Relaxed surfaces of Sc3GeTe2 (Immm)

Miller indices refer to the conventional cell with roughly a = 4.0 Å, b = 5.7 Å, c = 12.6 Å. A slab's termination, or an adsorbate's site, needn't be the most stable one. Unless it was free, the lattice is the bulk crystal's, which may come from another functional.

A (103) slab (5 Ge, 15 Sc and 10 Te atoms), relaxed in r2SCAN+rVV10:
30
Lattice="5.7147 0 0 -2.8573 8.656 0 0 0 26.8399" pbc="T T F"
Te 2.857 0.079 7.403
Te 2.857 5.93 7.476
Ge 0 3.003 7.621
Sc 2.857 2.998 7.816
Sc 0 5.626 7.76
Sc 0 0.324 7.924
Sc 0 2.83 10.355
Ge 0 0.153 10.537
Sc 2.857 0.177 10.458
Te 0 5.88 10.548
Te 2.857 3.121 10.652
Sc 2.857 6.137 10.675
Sc 0 0.014 13.205
Te 0 3.044 13.389
Sc 0 5.989 13.42
Ge 2.857 5.989 13.42
Te 2.857 0.278 13.451
Sc 2.857 3.308 13.635
Te 0 0.201 16.188
Sc 2.857 5.841 16.164
Ge 2.857 3.169 16.303
Te 0 6.098 16.292
Sc 0 3.144 16.382
Sc 2.857 0.492 16.485
Sc 2.857 2.998 18.916
Sc 0 0.324 19.024
Sc 0 6.352 19.08
Ge 2.857 0.318 19.219
Te 0 3.243 19.437
Te 2.857 6.047 19.363

A (010) slab (5 Ge, 15 Sc and 10 Te atoms), relaxed in r2SCAN+rVV10:
30
Lattice="4.0418 0 0 0 12.3566 0 0 0 26.3294" pbc="T T F"
Te 2.021 2.097 7.222
Te 2.021 10.26 7.222
Sc 0 4.389 7.546
Ge 2.021 6.178 7.482
Sc 0 7.968 7.546
Sc 0 0 7.789
Sc 2.021 1.792 10.26
Te 0 4.026 10.319
Te 0 8.331 10.319
Sc 2.021 10.565 10.26
Ge 0 0 10.394
Sc 2.021 6.178 10.375
Sc 0 0 13.165
Te 2.021 2.131 13.165
Sc 0 4.392 13.165
Ge 2.021 6.178 13.165
Sc 0 7.964 13.165
Te 2.021 10.225 13.165
Ge 0 0 15.936
Te 0 4.026 16.011
Sc 2.021 6.178 15.954
Te 0 8.331 16.011
Sc 2.021 1.792 16.07
Sc 2.021 10.565 16.07
Sc 0 0 18.541
Sc 0 4.389 18.783
Ge 2.021 6.178 18.847
Sc 0 7.968 18.783
Te 2.021 2.097 19.107
Te 2.021 10.26 19.107

A (105) slab (5 Ge, 15 Sc and 10 Te atoms), relaxed in r2SCAN+rVV10:
30
Lattice="5.7147 0 0 -2.8573 11.8436 0 0 0 24.8817" pbc="T T F"
Te 0 7.249 7.259
Sc 2.857 7.488 7.879
Ge 2.857 10.057 8.238
Sc 0 9.944 8.41
Te 2.857 0.976 8.811
Sc 0 0.678 9.141
Te 0 3.632 9.435
Sc 2.857 3.733 9.941
Sc 0 6.467 10.139
Ge 2.857 6.422 10.298
Sc 2.857 9.105 10.8
Te 0 9.3 11.169
Te 0 0.12 11.883
Sc 2.857 0.369 11.929
Sc 0 2.998 12.441
Ge 2.857 2.998 12.441
Sc 2.857 5.626 12.953
Te 0 5.875 12.999
Te 2.857 8.539 13.713
Sc 0 8.734 14.081
Ge 0 11.417 14.584
Sc 2.857 11.372 14.742
Sc 2.857 2.262 14.941
Te 0 2.364 15.447
Sc 0 5.317 15.741
Te 2.857 5.02 16.071
Sc 2.857 7.895 16.472
Ge 0 7.782 16.644
Sc 0 10.351 17.003
Te 2.857 10.59 17.623

A (001) slab (3 Ge, 9 Sc and 6 Te atoms), relaxed in r2SCAN+rVV10:
18
Lattice="4.0418 0 0 0 5.7147 0 0 0 31.5424" pbc="T T F"
Te 2.021 0 7.356
Sc 2.021 2.857 7.985
Sc 0 0 9.51
Ge 0 2.857 9.631
Sc 2.021 2.857 11.421
Te 2.021 0 11.718
Te 0 2.857 13.645
Sc 0 0 13.984
Ge 2.021 0 15.771
Sc 2.021 2.857 15.771
Sc 0 0 17.559
Te 0 2.857 17.898
Te 2.021 0 19.825
Sc 2.021 2.857 20.122
Ge 0 2.857 21.912
Sc 0 0 22.032
Sc 2.021 2.857 23.557
Te 2.021 0 24.186

A (102) slab (7 Ge, 21 Sc and 14 Te atoms), relaxed in r2SCAN+rVV10:
42
Lattice="5.7147 0 0 0 14.7658 0 0 0 26.4874" pbc="T T F"
Te 2.857 6.839 7.413
Sc 0 6.418 7.76
Ge 0 3.922 8.143
Sc 2.857 4.033 8.342
Te 2.857 1.115 8.484
Sc 0 1.405 9.049
Te 0 13.183 9.109
Sc 2.857 13.008 9.522
Ge 2.857 10.395 9.809
Sc 0 10.457 10.04
Te 0 7.512 10.367
Sc 2.857 7.807 10.481
Sc 0 4.414 10.824
Te 2.857 4.781 11.077
Sc 2.857 1.827 11.441
Ge 0 1.846 11.623
Te 2.857 13.744 12.222
Sc 0 14.003 12.168
Sc 2.857 10.707 12.521
Te 0 11.05 12.806
Sc 0 8.128 13.244
Ge 2.857 8.128 13.244
Te 0 5.206 13.682
Sc 2.857 5.549 13.966
Sc 0 2.253 14.32
Te 2.857 2.512 14.265
Ge 0 14.41 14.864
Sc 2.857 14.429 15.047
Te 2.857 11.475 15.41
Sc 0 11.841 15.663
Sc 2.857 8.449 16.006
Te 0 8.743 16.121
Sc 0 5.798 16.447
Ge 2.857 5.861 16.678
Sc 2.857 3.248 16.965
Sc 0 0.085 17.439
Te 0 3.073 17.379
Te 2.857 0.375 18.003
Sc 2.857 12.223 18.145
Ge 0 12.334 18.345
Sc 0 9.838 18.728
Te 2.857 9.417 19.074

A (102) slab (14 Ge, 42 Sc and 28 Te atoms), relaxed in r2SCAN+rVV10:
84
Lattice="5.7147 0 0 0 29.5316 0 0 0 26.738" pbc="T T F"
Ge 2.857 29.351 7.362
Sc 0 29.184 7.608
Te 0 11.883 7.78
Te 0 26.401 7.858
Sc 2.857 26.851 8.285
Te 2.857 9 8.366
Sc 2.857 11.795 8.4
Te 2.857 23.81 8.442
Sc 0 8.959 8.76
Sc 0 23.569 8.842
Ge 0 6.323 9.078
Ge 0 20.98 9.136
Sc 2.857 6.277 9.303
Sc 2.857 21.032 9.346
Te 2.857 3.412 9.456
Te 2.857 18.119 9.476
Sc 0 3.789 9.935
Sc 2.857 0.352 9.965
Sc 0 18.444 10.03
Te 0 15.462 10.105
Te 0 0.719 10.26
Sc 2.857 15.288 10.503
Sc 0 12.591 10.674
Sc 0 27.294 10.833
Ge 2.857 12.621 10.851
Ge 2.857 27.306 10.882
Sc 2.857 9.97 11.429
Te 0 9.71 11.462
Te 0 24.431 11.517
Sc 2.857 24.697 11.486
Sc 0 6.674 11.776
Sc 0 21.389 11.828
Te 2.857 7.012 12.039
Te 2.857 21.732 12.09
Sc 2.857 4.052 12.398
Sc 2.857 18.79 12.442
Ge 0 4.084 12.55
Ge 0 18.821 12.619
Te 2.857 1.167 12.995
Sc 0 1.474 13.207
Te 2.857 15.942 13.217
Sc 0 16.216 13.152
Te 0 13.228 13.521
Sc 2.857 27.696 13.531
Sc 2.857 12.954 13.586
Te 0 28.003 13.743
Ge 2.857 10.35 14.119
Ge 2.857 25.086 14.189
Sc 0 10.38 14.296
Sc 0 25.118 14.34
Te 0 7.439 14.648
Te 0 22.158 14.699
Sc 2.857 7.781 14.91
Sc 2.857 22.497 14.962
Te 2.857 4.739 15.221
Sc 0 4.473 15.252
Sc 0 19.2 15.309
Te 2.857 19.46 15.276
Ge 0 1.864 15.856
Sc 2.857 1.876 15.905
Ge 0 16.55 15.887
Sc 2.857 16.579 16.064
Sc 0 13.882 16.235
Te 2.857 28.451 16.478
Te 2.857 13.708 16.633
Sc 2.857 10.726 16.708
Sc 2.857 25.381 16.803
Sc 0 28.818 16.773
Te 0 11.051 17.262
Te 0 25.758 17.282
Sc 0 8.138 17.392
Sc 0 22.893 17.435
Ge 2.857 8.19 17.602
Ge 2.857 22.847 17.66
Sc 2.857 5.602 17.896
Sc 2.857 20.211 17.978
Te 0 5.36 18.296
Sc 0 17.375 18.338
Te 0 20.17 18.372
Sc 0 2.319 18.453
Te 2.857 2.769 18.88
Te 2.857 17.287 18.958
Sc 2.857 29.518 19.13
Ge 0 29.351 19.376

A (101) slab (4 Ge, 12 Sc and 8 Te atoms), relaxed in r2SCAN+rVV10:
24
Lattice="5.7147 0 0 -2.8573 6.5004 0 0 0 29.1632" pbc="T T F"
Te 0 1.311 7.327
Sc 2.857 1.009 7.793
Ge 0 5.192 8.795
Sc 2.857 5.394 8.957
Te 2.857 2.655 10.076
Sc 0 2.87 10.091
Sc 0 6.297 11.305
Te 0 0.182 11.48
Ge 0 3.956 12.617
Sc 2.857 3.988 12.675
Te 2.857 1.32 13.901
Sc 0 1.694 14.082
Sc 0 5.024 15.081
Te 2.857 5.399 15.262
Sc 2.857 2.73 16.488
Ge 0 2.763 16.546
Te 2.857 0.036 17.683
Sc 0 0.421 17.858
Sc 0 3.848 19.072
Te 2.857 4.063 19.087
Sc 2.857 1.324 20.206
Ge 0 1.526 20.368
Sc 2.857 5.71 21.37
Te 0 5.408 21.836
